Relaxed structures: Pm-3m Ni3Si(111) on Fm-3m Co(111)

1 cell of Ni3Si(111) on 4 of Co(111), with [1-10] along [10-1]; the film is strained by +1.3% and +1.3% in the plane and −0.7% along its normal. The learned potential PET-MAD placed the film on the substrate, for up to three pairs of terminations. DFT then relaxed up to 6 Å on each side of the interface, with the rest of the substrate held and the rest of the film rigid, and the same atoms of each slab alone.

The interface (24 Co, 18 Ni and 6 Si atoms), relaxed in r2SCAN+rVV10:
48
Lattice="4.953 0 0 -2.4765 4.2894 0 0 0 35.84" pbc="T T F"
Co 1.238 0.715 6.973
Co 3.715 0.715 6.973
Co 0 2.86 6.973
Co 2.477 2.86 6.973
Co 0 1.43 8.995
Co 2.477 1.43 8.995
Co -1.238 3.575 8.995
Co 1.238 3.575 8.995
Co 0 0 11.017
Co 2.477 0 11.017
Co -1.238 2.145 11.017
Co 1.238 2.145 11.017
Co 1.239 0.712 13.031
Co 3.715 0.714 13.024
Co -0.001 2.859 13.03
Co 2.479 2.859 13.031
Co -0.001 1.427 15.044
Co 2.478 1.427 15.046
Co 1.239 3.575 15.044
Co -1.238 3.573 15.07
Co 1.237 2.143 17.025
Co -1.238 2.152 17.041
Co -2.469 4.283 17.042
Co -0.007 4.282 17.041
Ni 1.242 0.715 19.056
Si 3.719 0.711 19.071
Ni 0.008 2.852 19.054
Ni 2.476 2.854 19.055
Ni 0.004 1.428 21.036
Ni 2.48 1.428 21.036
Si -1.234 3.571 21.028
Ni 1.24 3.572 21.034
Ni -1.235 2.144 23.008
Si 1.241 2.142 23.019
Ni -0.001 4.285 23.008
Ni 2.478 4.285 23.008
Ni 1.238 0.71 24.993
Si 3.718 0.714 24.98
Ni 0.001 2.858 24.99
Ni 2.48 2.856 24.992
Ni -0.005 1.43 26.948
Ni 1.24 3.576 26.947
Ni 2.475 1.427 26.952
Si -1.232 3.573 26.983
Si 1.237 2.146 28.898
Ni -1.235 2.163 28.912
Ni -2.455 4.277 28.907
Ni -0.012 4.28 28.912

The strained slab of Pm-3m Ni3Si(111) alone (18 Ni and 6 Si atoms), relaxed in r2SCAN+rVV10:
24
Lattice="4.953 0 0 -2.4765 4.2894 0 0 0 23.04" pbc="T T F"
Ni 1.23 0.708 6.593
Si 3.709 0.722 6.595
Ni -0.023 2.876 6.6
Ni 2.482 2.873 6.594
Si -1.241 3.579 8.53
Ni 0.002 1.436 8.557
Ni 2.469 1.436 8.554
Ni 1.235 3.572 8.557
Ni 2.469 0.002 10.524
Ni 4.951 0.002 10.525
Si 1.237 2.148 10.54
Ni -1.241 2.153 10.523
Ni 1.235 0.715 12.508
Si 3.715 0.719 12.496
Ni -0.002 2.863 12.506
Ni 2.477 2.861 12.508
Ni -0.008 1.435 14.464
Ni 2.472 1.431 14.468
Si -1.235 3.578 14.499
Ni 1.237 3.581 14.463
Ni -1.238 2.168 16.428
Si 1.234 2.15 16.414
Ni -2.458 4.282 16.422
Ni -0.015 4.285 16.428
